Relaxed crystal structures

CuZn3Zr4N8 (Cm), relaxed in r2SCAN:
{"group": "Cm", "cell": {"a": 11.476, "b": 6.499, "c": 5.269, "beta": 90.26}, "sites": [["Cu", "2a", 0, 0, 0], ["Zn", "2a", 0.4716, 0, 0.0116], ["Zn", "4b", 0.2255, 0.2537, 0.0153], ["Zr", "2a", 0.1353, 0, 0.4645], ["Zr", "2a", 0.6372, 0, 0.466], ["Zr", "4b", 0.3852, 0.252, 0.4581], ["N", "2a", 0.3054, 0, 0.2037], ["N", "2a", 0.4689, 0, 0.6454], ["N", "2a", 0.7965, 0, 0.2165], ["N", "2a", 0.9702, 0, 0.6486], ["N", "4b", 0.0545, 0.2459, 0.2042], ["N", "4b", 0.2206, 0.2504, 0.6498]]}

NaCa3Zr4N8 (R-3m), relaxed in r2SCAN:
{"group": "R-3m", "cell": {"a": 6.605, "c": 16.822}, "sites": [["Na", "3a", 0, 0, 0], ["Ca", "9e", 0.5, 0, 0], ["Zr", "3b", 0, 0, 0.5], ["Zr", "9d", 0.5, 0, 0.5], ["N", "6c", 0, 0, 0.2386], ["N", "18h", 0.4982, 0.5018, 0.2365]]}

Ca4Zr4N7 (R3m), relaxed in r2SCAN:
{"group": "R3m", "cell": {"a": 6.635, "c": 16.811}, "sites": [["Ca", "3a", 0, 0, 0], ["Ca", "9b", 0.4983, 0.5017, -0.0007], ["Zr", "3a", 0, 0, 0.4999], ["Zr", "9b", 0.5051, 0.4949, 0.5027], ["N", "3a", 0, 0, 0.2399], ["N", "9b", 0.501, 0.499, 0.238], ["N", "9b", 0.4987, 0.5013, 0.7622]]}

Zr3MoN6 (Ia-3), relaxed in r2SCAN:
{"group": "Ia-3", "cell": {"a": 9.989}, "sites": [["Mo", "8b", 0.25, 0.25, 0.25], ["Zr", "24d", 0.4574, 0, 0.25], ["N", "48e", 0.385, 0.1656, 0.3791]]}

CrZr3N6 (Cmc21), relaxed in r2SCAN:
{"group": "Cmc2_1", "cell": {"a": 8.511, "b": 10.78, "c": 5.202}, "sites": [["Zr", "4a", 0, 0.0973, 0], ["Zr", "8b", 0.1947, 0.4017, 0.0526], ["Cr", "4a", 0, 0.3014, 0.5981], ["N", "4a", 0, 0.2901, 0.266], ["N", "4a", 0, 0.4528, 0.7209], ["N", "8b", 0.1612, 0.0162, 0.2794], ["N", "8b", 0.1571, 0.2362, 0.7538]]}

Zr3ReN6 (Cmc21), relaxed in r2SCAN:
{"group": "Cmc2_1", "cell": {"a": 8.602, "b": 10.875, "c": 5.312}, "sites": [["Zr", "4a", 0, 0.0921, 0], ["Zr", "8b", 0.1897, 0.4097, 0.0584], ["Re", "4a", 0, 0.2997, 0.5848], ["N", "4a", 0, 0.2829, 0.2397], ["N", "4a", 0, 0.4595, 0.7265], ["N", "8b", 0.1609, 0.0209, 0.2803], ["N", "8b", 0.1618, 0.2306, 0.7463]]}

Zr24OsW7N48 (Cm), relaxed in r2SCAN:
{"group": "Cm", "cell": {"a": 10.64, "b": 17.184, "c": 10.919, "beta": 90.04}, "sites": [["Os", "2a", 0.2875, 0, 0.2968], ["W", "2a", 0.7916, 0, 0.299], ["W", "2a", 0.5412, 0, 0.7006], ["W", "2a", 0.0415, 0, 0.7003], ["W", "4b", 0.2904, 0.2497, 0.799], ["W", "4b", 0.5408, 0.2504, 0.2011], ["Zr", "2a", -0.0012, 0, 0.0935], ["Zr", "2a", 0.5017, 0, 0.0963], ["Zr", "2a", 0.2499, 0, 0.9057], ["Zr", "2a", 0.7497, 0, 0.9046], ["Zr", "4b", 0.0003, 0.2504, 0.5953], ["Zr", "4b", 0.25, 0.2502, 0.4051], ["Zr", "4b", 0.0277, 0.0979, 0.4059], ["Zr", "4b", 0.5253, 0.097, 0.4035], ["Zr", "4b", 0.2779, 0.0973, 0.5945], ["Zr", "4b", 0.7766, 0.0976, 0.5957], ["Zr", "4b", 0.0268, 0.1525, 0.9036], ["Zr", "4b", 0.5261, 0.1523, 0.9043], ["Zr", "4b", 0.2763, 0.1521, 0.0976], ["Zr", "4b", 0.7768, 0.1525, 0.096], ["N", "2a", 0.1145, 0, 0.2854], ["N", "2a", 0.6144, 0, 0.287], ["N", "2a", 0.3641, 0, 0.7114], ["N", "2a", 0.8646, 0, 0.7127], ["N", "4b", 0.1131, 0.2502, 0.7876], ["N", "4b", 0.3637, 0.2499, 0.2127], ["N", "2a", 0.3642, 0, 0.4553], ["N", "2a", 0.86, 0, 0.4572], ["N", "2a", 0.6111, 0, 0.5433], ["N", "2a", 0.1112, 0, 0.5418], ["N", "4b", 0.3587, 0.2497, 0.9572], ["N", "4b", 0.609, 0.2503, 0.043], ["N", "4b", 0.1387, 0.0807, 0.0187], ["N", "4b", 0.6388, 0.0807, 0.0192], ["N", "4b", 0.3889, 0.0807, 0.9837], ["N", "4b", 0.8884, 0.081, 0.9805], ["N", "4b", 0.1391, 0.1697, 0.5198], ["N", "4b", 0.6389, 0.1689, 0.5186], ["N", "4b", 0.3889, 0.1695, 0.4811], ["N", "4b", 0.8892, 0.1691, 0.481], ["N", "4b", 0.3784, 0.0827, 0.2355], ["N", "4b", 0.8775, 0.0814, 0.2296], ["N", "4b", 0.6265, 0.0815, 0.7704], ["N", "4b", 0.1267, 0.0814, 0.77], ["N", "4b", 0.3764, 0.168, 0.7305], ["N", "4b", 0.8762, 0.1687, 0.7302], ["N", "4b", 0.6264, 0.1686, 0.2694], ["N", "4b", 0.127, 0.1681, 0.2704]]}

Zr24RuW7N48 (Cm), relaxed in r2SCAN:
{"group": "Cm", "cell": {"a": 10.636, "b": 17.178, "c": 10.918, "beta": 90.01}, "sites": [["Ru", "2a", 0.2881, 0, 0.2981], ["W", "2a", 0.7923, 0, 0.299], ["W", "2a", 0.5412, 0, 0.7007], ["W", "2a", 0.0414, 0, 0.7004], ["W", "4b", 0.2904, 0.2497, 0.7992], ["W", "4b", 0.5408, 0.2503, 0.2012], ["Zr", "2a", -0.001, 0, 0.0934], ["Zr", "2a", 0.5008, 0, 0.0972], ["Zr", "2a", 0.2498, 0, 0.9057], ["Zr", "2a", 0.7494, 0, 0.9048], ["Zr", "4b", 0.0004, 0.2505, 0.5953], ["Zr", "4b", 0.2502, 0.2502, 0.4051], ["Zr", "4b", 0.0282, 0.0981, 0.4057], ["Zr", "4b", 0.5248, 0.0966, 0.4031], ["Zr", "4b", 0.2778, 0.0974, 0.5948], ["Zr", "4b", 0.7767, 0.0977, 0.5956], ["Zr", "4b", 0.0268, 0.1525, 0.9035], ["Zr", "4b", 0.5261, 0.1522, 0.9046], ["Zr", "4b", 0.2761, 0.1515, 0.0984], ["Zr", "4b", 0.7768, 0.1526, 0.096], ["N", "2a", 0.1161, 0, 0.2859], ["N", "2a", 0.6152, 0, 0.2873], ["N", "2a", 0.364, 0, 0.7114], ["N", "2a", 0.8645, 0, 0.7125], ["N", "4b", 0.1132, 0.2502, 0.7876], ["N", "4b", 0.3636, 0.2496, 0.2129], ["N", "2a", 0.3643, 0, 0.4558], ["N", "2a", 0.8607, 0, 0.4571], ["N", "2a", 0.6109, 0, 0.5432], ["N", "2a", 0.1115, 0, 0.542], ["N", "4b", 0.3586, 0.2498, 0.9573], ["N", "4b", 0.6088, 0.2503, 0.0431], ["N", "4b", 0.1386, 0.0807, 0.0185], ["N", "4b", 0.6388, 0.0808, 0.0194], ["N", "4b", 0.3887, 0.0807, 0.9838], ["N", "4b", 0.8884, 0.081, 0.9805], ["N", "4b", 0.1392, 0.1697, 0.5198], ["N", "4b", 0.6388, 0.1689, 0.5182], ["N", "4b", 0.3888, 0.1695, 0.4812], ["N", "4b", 0.8895, 0.1691, 0.4809], ["N", "4b", 0.3792, 0.0817, 0.2351], ["N", "4b", 0.8782, 0.0815, 0.2296], ["N", "4b", 0.6265, 0.0815, 0.7704], ["N", "4b", 0.1267, 0.0815, 0.7699], ["N", "4b", 0.3766, 0.168, 0.7306], ["N", "4b", 0.8762, 0.1687, 0.7301], ["N", "4b", 0.6264, 0.1684, 0.2691], ["N", "4b", 0.1273, 0.1682, 0.2704]]}
